Relaxed structures from a DFT study of Al(N(CH3)2)I2 adsorbed on Al-terminated γ-TiAl(110)

They can include metastable forms and reference structures, such as a clean host or a free molecule. Learned potentials proposed many of the starting structures, and made any amorphous part.

A slab (Al49C2H6I2NTi36), relaxed in rev-vdW-DF2 with the first 48 atoms held:
96
Lattice="12.1905 0 0 -4.0635 11.2331 0 0 0 25" pbc="T T F"
Al 0 1.404 6
Al 4.064 1.404 6
Al 8.127 1.404 6
Al 0 4.212 6
Al 4.064 4.212 6
Al 8.127 4.212 6
Al 0 7.021 6
Al 4.064 7.021 6
Al 8.127 7.021 6
Al 0 9.829 6
Al 4.064 9.829 6
Al 8.127 9.829 6
Ti 2.032 0 7.404
Ti 6.095 0 7.404
Ti 10.159 0 7.404
Ti 2.032 2.808 7.404
Ti 6.095 2.808 7.404
Ti 10.159 2.808 7.404
Ti -2.032 5.617 7.404
Ti 2.032 5.617 7.404
Ti 6.095 5.617 7.404
Ti -2.032 8.425 7.404
Ti 2.032 8.425 7.404
Ti 6.095 8.425 7.404
Al 0 1.404 8.808
Al 4.064 1.404 8.808
Al 8.127 1.404 8.808
Al 0 4.212 8.808
Al 4.064 4.212 8.808
Al 8.127 4.212 8.808
Al 0 7.021 8.808
Al 4.064 7.021 8.808
Al 8.127 7.021 8.808
Al 0 9.829 8.808
Al 4.064 9.829 8.808
Al 8.127 9.829 8.808
Ti 2.032 0 10.212
Ti 6.095 0 10.212
Ti 10.159 0 10.212
Ti 2.032 2.808 10.212
Ti 6.095 2.808 10.212
Ti 10.159 2.808 10.212
Ti -2.032 5.617 10.212
Ti 2.032 5.617 10.212
Ti 6.095 5.617 10.212
Ti -2.032 8.425 10.212
Ti 2.032 8.425 10.212
Ti 6.095 8.425 10.212
Al -0.004 1.404 11.635
Al 4.07 1.414 11.633
Al 8.122 1.417 11.635
Al -0.003 4.218 11.638
Al 4.074 4.208 11.647
Al 0.002 7.016 11.634
Al 4.065 7.017 11.632
Al 8.126 7.023 11.629
Al 0 9.831 11.626
Al 4.065 9.829 11.625
Al 8.126 9.831 11.637
Al 8.117 4.208 11.661
Ti 2.041 0.007 13.047
Ti 6.082 0.004 13.012
Ti 2.014 2.814 13.044
Ti -2.008 8.435 13.036
Ti 2.027 8.43 13.027
Ti 6.08 8.427 13.04
Ti 10.148 0.003 13.056
Ti 10.17 2.816 13.054
Ti 2.049 5.608 13.055
Ti 6.082 5.613 13.068
Ti 10.144 5.622 13.069
Ti 6.102 2.819 13.152
Al 8.142 7.068 14.319
Al 0.001 1.405 14.372
Al 4.043 1.396 14.354
Al 8.151 1.369 14.363
Al 0.002 4.22 14.387
Al 0.012 7.021 14.363
Al 4.051 7.034 14.362
Al 0.011 9.834 14.363
Al 4.052 9.83 14.351
Al 8.128 9.835 14.351
Al 4.014 4.216 14.516
Al 8.204 4.273 14.552
Al 6.256 2.888 15.9
N 7.707 4.13 16.493
H 6.432 5.837 16.551
H 9.221 2.666 16.85
C 7.263 5.393 17.118
H 8.098 6.12 17.143
C 8.825 3.588 17.3
I 4.046 3.831 17.314
H 9.645 4.328 17.339
I 6.739 0.714 17.363
H 6.926 5.217 18.153
H 8.495 3.361 18.326

A slab (Al49C2H6I2NTi36), relaxed in rev-vdW-DF2 with the first 48 atoms held:
96
Lattice="12.1905 0 0 -4.0635 11.2331 0 0 0 25" pbc="T T F"
Al 0 1.404 6
Al 4.064 1.404 6
Al 8.127 1.404 6
Al 0 4.212 6
Al 4.064 4.212 6
Al 8.127 4.212 6
Al 0 7.021 6
Al 4.064 7.021 6
Al 8.127 7.021 6
Al 0 9.829 6
Al 4.064 9.829 6
Al 8.127 9.829 6
Ti 2.032 0 7.404
Ti 6.095 0 7.404
Ti 10.159 0 7.404
Ti 2.032 2.808 7.404
Ti 6.095 2.808 7.404
Ti 10.159 2.808 7.404
Ti -2.032 5.617 7.404
Ti 2.032 5.617 7.404
Ti 6.095 5.617 7.404
Ti -2.032 8.425 7.404
Ti 2.032 8.425 7.404
Ti 6.095 8.425 7.404
Al 0 1.404 8.808
Al 4.064 1.404 8.808
Al 8.127 1.404 8.808
Al 0 4.212 8.808
Al 4.064 4.212 8.808
Al 8.127 4.212 8.808
Al 0 7.021 8.808
Al 4.064 7.021 8.808
Al 8.127 7.021 8.808
Al 0 9.829 8.808
Al 4.064 9.829 8.808
Al 8.127 9.829 8.808
Ti 2.032 0 10.212
Ti 6.095 0 10.212
Ti 10.159 0 10.212
Ti 2.032 2.808 10.212
Ti 6.095 2.808 10.212
Ti 10.159 2.808 10.212
Ti -2.032 5.617 10.212
Ti 2.032 5.617 10.212
Ti 6.095 5.617 10.212
Ti -2.032 8.425 10.212
Ti 2.032 8.425 10.212
Ti 6.095 8.425 10.212
Al 0.001 1.407 11.635
Al 4.061 1.407 11.626
Al 8.128 1.409 11.634
Al 0.01 4.217 11.646
Al 8.125 4.208 11.638
Al 0.006 7.014 11.633
Al 4.058 7.008 11.635
Al 8.125 7.022 11.635
Al -0.004 9.829 11.629
Al 4.068 9.83 11.624
Al 8.126 9.828 11.636
Al 4.054 4.219 11.662
Ti 2.026 0.003 13.039
Ti 10.145 5.613 13.042
Ti -2.027 8.424 13.048
Ti 2.022 8.425 13.009
Ti 2.048 11.225 13.023
Ti 6.086 11.231 13.04
Ti 2.02 2.815 13.07
Ti 6.081 2.811 13.065
Ti 10.172 2.814 13.059
Ti 6.109 5.612 13.056
Ti 6.085 8.421 13.054
Ti 2.032 5.61 13.153
Al 4.082 1.363 14.321
Al -0.007 1.391 14.362
Al 8.125 1.406 14.364
Al 8.13 4.208 14.388
Al -0.022 7.037 14.354
Al 8.13 7.021 14.371
Al 4.088 7.057 14.359
Al 0.006 9.827 14.354
Al 4.061 9.832 14.353
Al 8.123 9.827 14.357
Al -0.051 4.213 14.518
Al 4.14 4.158 14.551
Al 2.19 5.545 15.901
N 3.647 4.306 16.492
H 2.38 2.594 16.55
H 5.158 5.773 16.843
H 4.046 2.32 17.149
C 3.207 3.043 17.119
H 5.582 4.115 17.343
I -0.016 4.595 17.316
C 4.762 4.854 17.297
I 2.671 7.72 17.362
H 2.867 3.219 18.153
H 4.43 5.087 18.322

A slab (Al49C2H6I2NTi36), relaxed in rev-vdW-DF2 with the first 48 atoms held:
96
Lattice="12.1905 0 0 -4.0635 11.2331 0 0 0 25" pbc="T T F"
Al 0 1.404 6
Al 4.064 1.404 6
Al 8.127 1.404 6
Al 0 4.212 6
Al 4.064 4.212 6
Al 8.127 4.212 6
Al 0 7.021 6
Al 4.064 7.021 6
Al 8.127 7.021 6
Al 0 9.829 6
Al 4.064 9.829 6
Al 8.127 9.829 6
Ti 2.032 0 7.404
Ti 6.095 0 7.404
Ti 10.159 0 7.404
Ti 2.032 2.808 7.404
Ti 6.095 2.808 7.404
Ti 10.159 2.808 7.404
Ti -2.032 5.617 7.404
Ti 2.032 5.617 7.404
Ti 6.095 5.617 7.404
Ti -2.032 8.425 7.404
Ti 2.032 8.425 7.404
Ti 6.095 8.425 7.404
Al 0 1.404 8.808
Al 4.064 1.404 8.808
Al 8.127 1.404 8.808
Al 0 4.212 8.808
Al 4.064 4.212 8.808
Al 8.127 4.212 8.808
Al 0 7.021 8.808
Al 4.064 7.021 8.808
Al 8.127 7.021 8.808
Al 0 9.829 8.808
Al 4.064 9.829 8.808
Al 8.127 9.829 8.808
Ti 2.032 0 10.212
Ti 6.095 0 10.212
Ti 10.159 0 10.212
Ti 2.032 2.808 10.212
Ti 6.095 2.808 10.212
Ti 10.159 2.808 10.212
Ti -2.032 5.617 10.212
Ti 2.032 5.617 10.212
Ti 6.095 5.617 10.212
Ti -2.032 8.425 10.212
Ti 2.032 8.425 10.212
Ti 6.095 8.425 10.212
Al -0.001 1.395 11.635
Al 4.064 1.413 11.629
Al 8.127 1.404 11.637
Al -0.001 4.202 11.623
Al 4.06 4.224 11.643
Al 8.125 4.216 11.627
Al -0.004 7.027 11.62
Al 4.069 7.013 11.632
Al 0 9.834 11.624
Al 4.063 9.829 11.627
Al 8.126 9.826 11.633
Al 8.129 7.019 11.657
Ti 2.055 0.007 13.035
Ti 6.091 0.019 13.03
Ti 2.028 2.803 13.049
Ti 6.074 2.832 13.037
Ti 10.177 2.8 13.042
Ti -1.989 5.62 13.028
Ti 1.99 5.609 13.033
Ti 2.001 8.424 13.012
Ti 6.096 5.623 13.099
Ti -2.024 8.432 13.058
Ti 6.108 8.408 13.07
Ti 6.076 11.218 13.06
Al 8.182 4.189 14.304
Al 8.144 9.852 14.337
Al 0.004 1.394 14.357
Al 4.068 1.411 14.365
Al 8.118 1.424 14.361
Al 0.004 4.203 14.367
Al 3.997 4.205 14.414
Al 0.006 7.027 14.374
Al 3.981 6.982 14.425
Al 0.023 9.838 14.362
Al 4.042 9.865 14.434
Al 8.285 7.054 14.551
Al 6.227 5.705 15.702
N 7.708 6.747 16.483
H 6.683 8.604 16.652
H 8.931 5.02 16.78
I 3.626 8.444 16.836
C 7.374 7.977 17.232
C 8.655 5.954 17.297
H 8.292 8.557 17.437
H 9.583 6.528 17.47
I 5.033 4.413 17.61
H 6.894 7.729 18.194
H 8.207 5.693 18.271

A slab (Al49C2H6I2NTi36), relaxed in rev-vdW-DF2 with the first 48 atoms held:
96
Lattice="12.1905 0 0 -4.0635 11.2331 0 0 0 25" pbc="T T F"
Al 0 1.404 6
Al 4.064 1.404 6
Al 8.127 1.404 6
Al 0 4.212 6
Al 4.064 4.212 6
Al 8.127 4.212 6
Al 0 7.021 6
Al 4.064 7.021 6
Al 8.127 7.021 6
Al 0 9.829 6
Al 4.064 9.829 6
Al 8.127 9.829 6
Ti 2.032 0 7.404
Ti 6.095 0 7.404
Ti 10.159 0 7.404
Ti 2.032 2.808 7.404
Ti 6.095 2.808 7.404
Ti 10.159 2.808 7.404
Ti -2.032 5.617 7.404
Ti 2.032 5.617 7.404
Ti 6.095 5.617 7.404
Ti -2.032 8.425 7.404
Ti 2.032 8.425 7.404
Ti 6.095 8.425 7.404
Al 0 1.404 8.808
Al 4.064 1.404 8.808
Al 8.127 1.404 8.808
Al 0 4.212 8.808
Al 4.064 4.212 8.808
Al 8.127 4.212 8.808
Al 0 7.021 8.808
Al 4.064 7.021 8.808
Al 8.127 7.021 8.808
Al 0 9.829 8.808
Al 4.064 9.829 8.808
Al 8.127 9.829 8.808
Ti 2.032 0 10.212
Ti 6.095 0 10.212
Ti 10.159 0 10.212
Ti 2.032 2.808 10.212
Ti 6.095 2.808 10.212
Ti 10.159 2.808 10.212
Ti -2.032 5.617 10.212
Ti 2.032 5.617 10.212
Ti 6.095 5.617 10.212
Ti -2.032 8.425 10.212
Ti 2.032 8.425 10.212
Ti 6.095 8.425 10.212
Al -0.004 1.408 11.623
Al 8.134 1.404 11.626
Al -0.005 4.216 11.634
Al 8.14 4.213 11.636
Al 0.002 7.03 11.617
Al 4.059 6.996 11.647
Al 8.131 7.016 11.63
Al 0.002 9.846 11.639
Al 4.061 9.821 11.63
Al 8.125 9.823 11.62
Al 4.058 1.422 11.658
Al 4.058 4.206 11.662
Ti 10.189 2.82 13.037
Ti -2.01 5.62 13.037
Ti -2.035 8.443 13.026
Ti 2.043 8.421 13.043
Ti 6.087 8.397 13.034
Ti 6.097 11.22 12.996
Ti 2.002 0.028 13.054
Ti 6.115 0.019 13.056
Ti 1.941 2.821 13.109
Ti 6.158 2.815 13.091
Ti 1.97 5.597 13.084
Ti 6.142 5.588 13.085
Al -0.018 7.068 14.311
Al 8.11 9.812 14.345
Al 4.05 1.427 14.376
Al 8.189 1.389 14.355
Al 4.053 4.201 14.376
Al 4.061 6.99 14.367
Al 8.153 7.03 14.353
Al 4.084 9.821 14.358
Al -0.004 9.852 14.356
Al -0.056 1.383 14.461
Al 8.226 4.205 14.516
Al -0.144 4.238 14.719
H 1.692 3.138 16.826
N -0.015 4.428 16.754
H 2.074 4.88 16.763
H 0.426 6.524 16.838
H -1.326 6.117 16.866
I 11.734 0.788 17.221
C 1.385 4.129 17.186
C -0.331 5.81 17.216
I 8.449 3.984 17.325
Al -1.15 3.309 17.973
H 1.469 4.155 18.289
H -0.309 5.871 18.322

A slab (Al49C2H6I2NTi36), relaxed in rev-vdW-DF2 with the first 48 atoms held:
96
Lattice="12.1905 0 0 -4.0635 11.2331 0 0 0 25" pbc="T T F"
Al 0 1.404 6
Al 4.064 1.404 6
Al 8.127 1.404 6
Al 0 4.212 6
Al 4.064 4.212 6
Al 8.127 4.212 6
Al 0 7.021 6
Al 4.064 7.021 6
Al 8.127 7.021 6
Al 0 9.829 6
Al 4.064 9.829 6
Al 8.127 9.829 6
Ti 2.032 0 7.404
Ti 6.095 0 7.404
Ti 10.159 0 7.404
Ti 2.032 2.808 7.404
Ti 6.095 2.808 7.404
Ti 10.159 2.808 7.404
Ti -2.032 5.617 7.404
Ti 2.032 5.617 7.404
Ti 6.095 5.617 7.404
Ti -2.032 8.425 7.404
Ti 2.032 8.425 7.404
Ti 6.095 8.425 7.404
Al 0 1.404 8.808
Al 4.064 1.404 8.808
Al 8.127 1.404 8.808
Al 0 4.212 8.808
Al 4.064 4.212 8.808
Al 8.127 4.212 8.808
Al 0 7.021 8.808
Al 4.064 7.021 8.808
Al 8.127 7.021 8.808
Al 0 9.829 8.808
Al 4.064 9.829 8.808
Al 8.127 9.829 8.808
Ti 2.032 0 10.212
Ti 6.095 0 10.212
Ti 10.159 0 10.212
Ti 2.032 2.808 10.212
Ti 6.095 2.808 10.212
Ti 10.159 2.808 10.212
Ti -2.032 5.617 10.212
Ti 2.032 5.617 10.212
Ti 6.095 5.617 10.212
Ti -2.032 8.425 10.212
Ti 2.032 8.425 10.212
Ti 6.095 8.425 10.212
Al -0.001 1.405 11.637
Al 4.063 1.405 11.626
Al 8.128 1.404 11.625
Al -0.004 4.211 11.635
Al 4.07 4.222 11.633
Al 8.122 4.225 11.635
Al -0.003 7.026 11.638
Al 4.074 7.016 11.647
Al 0.001 9.824 11.634
Al 4.065 9.824 11.633
Al 8.126 9.831 11.629
Al 8.117 7.016 11.661
Ti 2.055 0.009 13.036
Ti 6.09 0.004 13.027
Ti 10.143 0 13.04
Ti 2.04 2.814 13.047
Ti 6.082 2.811 13.01
Ti 2.013 5.621 13.043
Ti 10.148 2.81 13.056
Ti -2.021 5.623 13.054
Ti -2.046 8.429 13.069
Ti 2.048 8.415 13.056
Ti 6.082 8.42 13.069
Ti 6.102 5.625 13.152
Al 8.142 9.875 14.32
Al 0.001 1.409 14.351
Al 4.074 1.408 14.363
Al 8.115 1.404 14.351
Al 0.001 4.212 14.372
Al 4.042 4.203 14.353
Al 8.15 4.174 14.362
Al 0.002 7.027 14.387
Al 0.011 9.828 14.363
Al 4.05 9.841 14.363
Al 4.014 7.022 14.516
Al 8.203 7.08 14.552
Al 6.256 5.688 15.899
N 7.705 6.933 16.492
H 6.426 8.636 16.547
H 9.226 5.477 16.849
C 7.255 8.194 17.117
H 8.088 8.924 17.145
C 8.823 6.394 17.302
I 4.043 6.617 17.314
H -2.554 7.139 17.348
I 6.755 3.512 17.357
H 6.916 8.017 18.151
H 8.49 6.16 18.326
